Relaxed structures from a DFT study of these cases:
- B in place of one Sc atom 0.2 Å below the Al/Sc-terminated Al3Sc(111) surface
- B in place of one Sc atom 2.6 Å below the Al/Sc-terminated Al3Sc(111) surface
- B in place of one Sc atom 4.9 Å below the Al/Sc-terminated Al3Sc(111) surface

They can include metastable forms, forms that only their symmetry keeps from distorting, and reference structures, such as a clean host or a free molecule. Many lattices were held, and may come from another functional. Learned potentials proposed many of the starting structures, and made any amorphous part.

A slab (54 Al, 1 B and 17 Sc atoms), relaxed in rev-vdW-DF2 with the first 24 atoms held:
72
Lattice="10.0212 0 0 -5.0106 8.6786 0 0 0 25.3" pbc="T T F"
Sc 3.34 0 5.5
Al 8.351 0 5.5
Al 0.835 1.446 5.5
Al 5.846 1.446 5.5
Sc -1.67 2.893 5.5
Al 3.34 2.893 5.5
Al 0.835 4.339 5.5
Al 5.846 4.339 5.5
Al -1.67 5.786 5.5
Sc 3.34 5.786 5.5
Al -4.176 7.232 5.5
Al 0.835 7.232 5.5
Al 1.67 0 7.862
Sc 6.681 0 7.862
Al -0.835 1.446 7.862
Al 4.176 1.446 7.862
Sc 1.67 2.893 7.862
Al 6.681 2.893 7.862
Al -0.835 4.339 7.862
Al 4.175 4.339 7.862
Sc -3.34 5.786 7.862
Al 1.67 5.786 7.862
Al -0.835 7.232 7.862
Al 4.175 7.232 7.862
Sc 0.008 0.004 10.235
Al 5.015 0 10.241
Al 2.509 1.452 10.249
Al 7.519 1.452 10.236
Al 0.005 2.892 10.243
Sc 5.01 2.895 10.246
Al 2.504 4.341 10.234
Al 7.514 4.338 10.244
Sc -0.005 5.782 10.237
Al 5.015 5.786 10.24
Al -2.503 7.23 10.24
Al 2.503 7.236 10.23
Al 8.363 0.001 12.579
Al 0.852 1.441 12.611
Al 5.84 1.458 12.597
Al 3.351 2.912 12.622
Sc 8.342 2.877 12.648
Al 0.837 4.335 12.599
Al 5.819 4.335 12.633
Al -1.68 5.771 12.61
Sc 3.329 5.803 12.604
Al -4.175 7.229 12.601
Al 0.827 7.212 12.588
Sc -1.647 8.677 12.644
Sc 1.648 2.906 14.946
Sc -3.338 5.816 14.945
Sc 1.683 8.656 14.884
Al 1.732 0.015 15.035
Al -0.821 1.433 15.001
Al -0.875 4.299 15.038
Al 1.712 5.773 15.018
Al -0.832 7.22 15.007
Al 4.168 7.196 15.015
Al 4.16 1.484 15.095
Al 6.663 2.93 15.102
Al 4.169 4.346 15.064
B 5.773 1.569 16.523
Sc 0.014 5.756 17.315
Sc -4.991 8.655 17.3
Al 2.47 1.484 17.422
Al 2.553 4.326 17.423
Al -2.515 4.389 17.426
Al 4.99 5.753 17.39
Al 7.615 1.346 17.497
Al -0.061 2.883 17.497
Al 2.555 7.146 17.544
Al -2.461 7.282 17.533
Al 0.046 8.532 17.483

A slab (54 Al, 1 B and 17 Sc atoms), relaxed in rev-vdW-DF2 with the first 24 atoms held:
72
Lattice="10.0212 0 0 -5.0106 8.6786 0 0 0 25.3" pbc="T T F"
Sc 3.34 0 5.5
Al 8.351 0 5.5
Al 0.835 1.446 5.5
Al 5.846 1.446 5.5
Sc -1.67 2.893 5.5
Al 3.34 2.893 5.5
Al 0.835 4.339 5.5
Al 5.846 4.339 5.5
Al -1.67 5.786 5.5
Sc 3.34 5.786 5.5
Al -4.176 7.232 5.5
Al 0.835 7.232 5.5
Al 1.67 0 7.862
Sc 6.681 0 7.862
Al -0.835 1.446 7.862
Al 4.176 1.446 7.862
Sc 1.67 2.893 7.862
Al 6.681 2.893 7.862
Al -0.835 4.339 7.862
Al 4.175 4.339 7.862
Sc -3.34 5.786 7.862
Al 1.67 5.786 7.862
Al -0.835 7.232 7.862
Al 4.175 7.232 7.862
Sc -0.001 0.002 10.243
Al 5.013 0.004 10.244
Al 7.514 1.448 10.24
Al 2.503 1.458 10.247
Al 0.002 2.899 10.23
Al 2.508 4.346 10.239
Al -2.51 4.351 10.237
Sc 0.003 5.796 10.241
Al 5.01 5.784 10.236
Al -2.509 7.232 10.237
Al 2.501 7.239 10.242
Sc 5.01 2.893 10.251
Sc 3.317 0.011 12.633
Al 8.345 0.009 12.607
Al 0.824 1.457 12.594
Al 5.851 1.456 12.62
Sc -1.656 2.912 12.602
Al 3.353 2.888 12.625
Al 0.835 4.347 12.593
Al 5.844 4.319 12.617
Al -1.666 5.797 12.607
Sc 3.336 5.78 12.643
Al 5.835 7.215 12.599
Al 0.824 7.251 12.612
Sc 6.677 5.785 14.925
Al 1.619 -0.001 14.976
Al -0.864 1.503 14.979
Sc 1.657 2.915 14.95
Al 6.704 2.876 14.989
Al -0.848 4.347 15.02
Al 1.646 5.82 14.988
Al 4.173 7.202 15.022
Al -0.872 7.311 15.039
Sc 1.691 8.661 14.983
Al 4.208 1.419 15.097
Al 4.189 4.359 15.114
B 3.539 2.846 16.584
Sc 9.971 0.081 17.279
Sc 0.015 5.914 17.306
Al 7.524 1.572 17.403
Al 2.617 7.154 17.38
Al 2.308 1.41 17.484
Al -0.078 2.969 17.543
Al 5.386 3.238 17.506
Al 2.365 4.405 17.494
Al -2.377 4.533 17.487
Al 5.094 5.952 17.533
Al -2.543 7.322 17.452

A slab (54 Al, 1 B and 17 Sc atoms), relaxed in rev-vdW-DF2 with the first 24 atoms held:
72
Lattice="10.0212 0 0 -5.0106 8.6786 0 0 0 25.3" pbc="T T F"
Sc 3.34 0 5.5
Al 8.351 0 5.5
Al 0.835 1.446 5.5
Al 5.846 1.446 5.5
Sc -1.67 2.893 5.5
Al 3.34 2.893 5.5
Al 0.835 4.339 5.5
Al 5.846 4.339 5.5
Al -1.67 5.786 5.5
Sc 3.34 5.786 5.5
Al -4.176 7.232 5.5
Al 0.835 7.232 5.5
Al 1.67 0 7.862
Sc 6.681 0 7.862
Al -0.835 1.446 7.862
Al 4.176 1.446 7.862
Sc 1.67 2.893 7.862
Al 6.681 2.893 7.862
Al -0.835 4.339 7.862
Al 4.175 4.339 7.862
Sc -3.34 5.786 7.862
Al 1.67 5.786 7.862
Al -0.835 7.232 7.862
Al 4.175 7.232 7.862
Sc 0.009 0.004 10.244
Al 5.018 0.002 10.241
Al 2.512 1.448 10.235
Al 7.518 1.449 10.241
Al 0.01 2.895 10.242
Al -2.507 4.341 10.244
Al 2.506 4.343 10.231
Sc -0.002 5.788 10.241
Al 5.019 5.787 10.242
Al -2.504 7.229 10.24
Al 2.503 7.237 10.228
Sc 5.015 2.896 10.254
Sc 3.357 0.006 12.635
Al 0.856 1.442 12.612
Al 5.845 1.47 12.622
Sc -1.66 2.878 12.633
Al 3.36 2.908 12.613
Al 0.827 4.343 12.61
Al 5.838 4.343 12.63
Al -1.683 5.776 12.61
Sc 3.321 5.799 12.597
Al 0.829 7.231 12.599
Al 5.844 7.227 12.612
Al 3.337 8.674 12.588
Sc 6.674 0.001 14.935
Sc 1.682 2.899 14.933
Al 1.716 0.017 15.016
Al -0.8 1.417 14.964
Al -0.867 4.286 15.047
Al 4.173 4.389 14.981
Sc -3.318 5.823 14.99
Al 1.686 5.788 15.019
Al -0.839 7.213 14.984
Al 4.142 7.198 14.983
Al 4.163 1.473 15.104
Al 6.707 2.94 15.073
B 5.793 1.668 16.573
Sc -0.106 5.77 17.305
Sc 4.979 8.632 17.27
Al -0.053 2.844 17.416
Al 4.904 5.769 17.373
Al -2.484 7.388 17.423
Al 7.65 1.318 17.478
Al 2.331 1.46 17.522
Al 4.534 3.076 17.485
Al 2.281 4.379 17.514
Al 2.484 7.157 17.524
Al 0.018 8.549 17.472

A slab (54 Al, 1 B and 17 Sc atoms), relaxed in rev-vdW-DF2 with the first 24 atoms held:
72
Lattice="10.0212 0 0 -5.0106 8.6786 0 0 0 25.3" pbc="T T F"
Sc 3.34 0 5.5
Al 8.351 0 5.5
Al 0.835 1.446 5.5
Al 5.846 1.446 5.5
Sc -1.67 2.893 5.5
Al 3.34 2.893 5.5
Al 0.835 4.339 5.5
Al 5.846 4.339 5.5
Al -1.67 5.786 5.5
Sc 3.34 5.786 5.5
Al -4.176 7.232 5.5
Al 0.835 7.232 5.5
Al 1.67 0 7.862
Sc 6.681 0 7.862
Al -0.835 1.446 7.862
Al 4.176 1.446 7.862
Sc 1.67 2.893 7.862
Al 6.681 2.893 7.862
Al -0.835 4.339 7.862
Al 4.175 4.339 7.862
Sc -3.34 5.786 7.862
Al 1.67 5.786 7.862
Al -0.835 7.232 7.862
Al 4.175 7.232 7.862
Sc 10.018 0.003 10.236
Al 7.512 1.447 10.239
Al 2.497 1.452 10.235
Al 0.006 2.896 10.24
Sc 5.008 2.889 10.233
Al -2.504 4.342 10.246
Al 2.507 4.336 10.239
Sc 0.004 5.785 10.235
Al 5.012 5.788 10.246
Al -2.506 7.23 10.241
Al 2.505 7.239 10.24
Al 0.008 8.674 10.235
Sc 3.35 0.018 12.585
Al 0.83 1.436 12.618
Al 5.844 1.46 12.606
Sc -1.663 2.88 12.618
Al 3.352 2.899 12.606
Al 0.828 4.34 12.622
Sc 3.325 5.786 12.618
Al 0.827 7.223 12.618
Al 3.343 8.673 12.622
Al 5.871 4.384 12.664
Al -1.717 5.781 12.656
Al 5.864 7.19 12.656
Sc 6.663 0.02 14.952
Al 4.15 1.403 14.969
Sc 1.695 2.888 14.952
Al 6.703 2.935 14.981
Al -0.885 4.368 14.976
Al 4.199 4.38 14.981
Al -0.873 7.213 14.97
Al 4.222 7.205 14.976
Al -3.339 8.638 14.971
Al 9.145 1.501 15.062
Al 1.736 5.778 15.061
B 6.023 4.649 16.227
Al -2.885 6.576 16.746
Sc 4.963 2.813 17.27
Sc -0.053 5.739 17.311
Sc 4.994 8.61 17.311
Al 2.491 1.366 17.42
Al -0.064 8.627 17.42
Al 0.024 2.802 17.516
Al 2.412 7.208 17.516
Al 7.506 1.333 17.577
Al 7.623 4.073 17.595
Al 2.41 4.275 17.577
Al 4.724 5.746 17.594

A slab (54 Al, 1 B and 17 Sc atoms), relaxed in rev-vdW-DF2 with the first 24 atoms held:
72
Lattice="10.0212 0 0 -5.0106 8.6786 0 0 0 25.3" pbc="T T F"
Sc 3.34 0 5.5
Al 8.351 0 5.5
Al 0.835 1.446 5.5
Al 5.846 1.446 5.5
Sc -1.67 2.893 5.5
Al 3.34 2.893 5.5
Al 0.835 4.339 5.5
Al 5.846 4.339 5.5
Al -1.67 5.786 5.5
Sc 3.34 5.786 5.5
Al -4.176 7.232 5.5
Al 0.835 7.232 5.5
Al 1.67 0 7.862
Sc 6.681 0 7.862
Al -0.835 1.446 7.862
Al 4.176 1.446 7.862
Sc 1.67 2.893 7.862
Al 6.681 2.893 7.862
Al -0.835 4.339 7.862
Al 4.175 4.339 7.862
Sc -3.34 5.786 7.862
Al 1.67 5.786 7.862
Al -0.835 7.232 7.862
Al 4.175 7.232 7.862
Sc -0.005 0.01 10.23
Al 7.52 1.445 10.227
Al 2.503 1.452 10.235
Al 0.008 2.892 10.23
Sc 5.025 2.894 10.25
Al 2.525 4.343 10.234
Al -2.511 4.355 10.244
Al 2.503 7.239 10.235
Al -0.004 8.666 10.236
Sc -0.004 5.778 10.252
Al 5.033 5.799 10.26
Al -2.523 7.229 10.252
Sc 3.34 0.03 12.613
Al 0.838 1.429 12.597
Al 5.842 1.411 12.579
Sc -1.668 2.895 12.612
Al 3.375 2.906 12.625
Al 0.87 4.319 12.577
Al -1.709 5.828 12.647
Sc 3.317 5.801 12.621
Al 0.807 7.208 12.625
Al 3.352 8.668 12.592
Al 5.824 4.39 12.658
Al -4.167 7.217 12.685
B -2.646 4.594 14.172
Sc 1.691 2.887 14.904
Sc 1.659 8.651 14.914
Al -0.822 1.426 14.986
Al 4.133 1.42 15.029
Al 6.603 2.76 14.963
Al -0.683 4.328 14.97
Al 4.214 4.432 15.015
Al 1.708 5.798 15.024
Al -0.951 7.244 15.015
Al 4.241 7.193 15.033
Al -3.353 8.621 15.012
Al 7.166 4.928 16.401
Sc 9.972 0.083 17.339
Sc 4.974 2.963 17.309
Sc -0.051 5.854 17.321
Al 7.5 1.522 17.396
Al -0.045 2.941 17.407
Al 4.984 0.076 17.492
Al 2.469 1.525 17.456
Al 2.444 4.392 17.512
Al 4.873 5.89 17.498
Al 2.458 7.286 17.454
Al -2.538 7.412 17.498

A slab (54 Al, 1 B and 17 Sc atoms), relaxed in rev-vdW-DF2 with the first 24 atoms held:
72
Lattice="10.0212 0 0 -5.0106 8.6786 0 0 0 25.3" pbc="T T F"
Sc 3.34 0 5.5
Al 8.351 0 5.5
Al 0.835 1.446 5.5
Al 5.846 1.446 5.5
Sc -1.67 2.893 5.5
Al 3.34 2.893 5.5
Al 0.835 4.339 5.5
Al 5.846 4.339 5.5
Al -1.67 5.786 5.5
Sc 3.34 5.786 5.5
Al -4.176 7.232 5.5
Al 0.835 7.232 5.5
Al 1.67 0 7.862
Sc 6.681 0 7.862
Al -0.835 1.446 7.862
Al 4.176 1.446 7.862
Sc 1.67 2.893 7.862
Al 6.681 2.893 7.862
Al -0.835 4.339 7.862
Al 4.175 4.339 7.862
Sc -3.34 5.786 7.862
Al 1.67 5.786 7.862
Al -0.835 7.232 7.862
Al 4.175 7.232 7.862
Al 7.516 1.45 10.25
Al 0.025 2.885 10.249
Sc 5.034 2.912 10.219
Al 2.501 4.318 10.242
Sc 0.009 5.772 10.225
Al 5.011 5.787 10.247
Al 2.49 7.231 10.249
Sc 4.991 8.665 10.223
Al 4.968 0.003 10.296
Al 2.54 1.389 10.28
Al -2.497 4.355 10.254
Al -2.482 7.272 10.297
Al 0.826 1.406 12.568
Al 5.787 1.39 12.593
Sc -1.655 2.895 12.626
Al 3.37 2.879 12.561
Al 5.837 4.31 12.624
Al 0.813 4.366 12.603
Sc 3.326 5.775 12.619
Al -1.671 5.864 12.605
Al -4.102 7.251 12.6
Al 0.758 7.274 12.604
Al 3.366 8.67 12.623
B 2.651 1.193 13.636
Sc 6.661 5.75 14.946
Al -0.874 7.273 14.899
Sc 1.695 8.674 14.943
Al 4.216 1.422 15.037
Al 9.135 1.495 15.034
Sc 1.65 2.901 14.982
Al 6.683 2.883 14.984
Al -0.868 4.332 15.013
Al 4.148 4.4 15.033
Al 1.681 5.803 15.006
Al 4.172 7.212 14.993
Al -3.346 8.625 15.036
Sc 10 0.024 17.297
Sc 4.996 2.917 17.295
Sc -0.006 5.788 17.277
Al 4.968 0.013 17.442
Al 7.503 1.478 17.514
Al -0.046 2.896 17.547
Al -2.492 4.337 17.471
Al 4.979 5.807 17.475
Al 2.492 7.218 17.472
Al -2.505 7.273 17.48
Al 2.49 1.461 17.552
Al 2.519 4.377 17.568

A slab (54 Al, 1 B and 17 Sc atoms), relaxed in rev-vdW-DF2 with the first 24 atoms held:
72
Lattice="10.0212 0 0 -5.0106 8.6786 0 0 0 25.3" pbc="T T F"
Sc 3.34 0 5.5
Al 8.351 0 5.5
Al 0.835 1.446 5.5
Al 5.846 1.446 5.5
Sc -1.67 2.893 5.5
Al 3.34 2.893 5.5
Al 0.835 4.339 5.5
Al 5.846 4.339 5.5
Al -1.67 5.786 5.5
Sc 3.34 5.786 5.5
Al -4.176 7.232 5.5
Al 0.835 7.232 5.5
Al 1.67 0 7.862
Sc 6.681 0 7.862
Al -0.835 1.446 7.862
Al 4.176 1.446 7.862
Sc 1.67 2.893 7.862
Al 6.681 2.893 7.862
Al -0.835 4.339 7.862
Al 4.175 4.339 7.862
Sc -3.34 5.786 7.862
Al 1.67 5.786 7.862
Al -0.835 7.232 7.862
Al 4.175 7.232 7.862
Sc 9.987 0.013 10.235
Al 5.021 0.058 10.226
Al 0.013 2.881 10.243
Sc 5.017 2.928 10.235
Al 2.509 4.318 10.243
Al 7.507 4.324 10.235
Sc 0.008 5.77 10.246
Al 2.523 7.225 10.234
Al -2.565 7.26 10.242
Al 2.522 1.419 10.312
Al 7.496 1.447 10.266
Al 5.018 5.8 10.268
B -0.99 7.512 11.626
Al 8.328 0.014 12.604
Al 0.908 1.407 12.611
Al 5.758 1.426 12.627
Al 3.328 2.811 12.607
Sc -1.665 2.922 12.613
Al 0.843 4.31 12.621
Al 5.833 4.362 12.606
Sc 3.308 5.781 12.615
Al -4.14 7.291 12.631
Al -1.708 5.818 12.679
Al 0.825 7.273 12.681
Al -3.285 8.667 14.94
Sc 6.7 0.021 14.991
Al 4.141 1.386 14.956
Al -0.842 1.48 15
Sc 1.663 2.899 14.968
Al 6.708 2.897 15.007
Al -0.849 4.338 15.033
Al 4.138 4.355 14.998
Al 1.665 5.79 15.033
Sc 6.64 5.766 14.985
Al 4.139 7.199 15.018
Al -0.88 7.291 15.008
Sc 5.005 2.895 17.283
Sc -0.008 5.772 17.345
Sc 4.994 8.673 17.286
Al 4.987 0.001 17.498
Al 2.515 1.414 17.467
Al 7.516 1.479 17.54
Al -0.028 2.882 17.511
Al 2.516 4.346 17.536
Al 7.524 4.317 17.505
Al 4.966 5.791 17.503
Al -2.514 7.242 17.532
Al 2.502 7.203 17.511
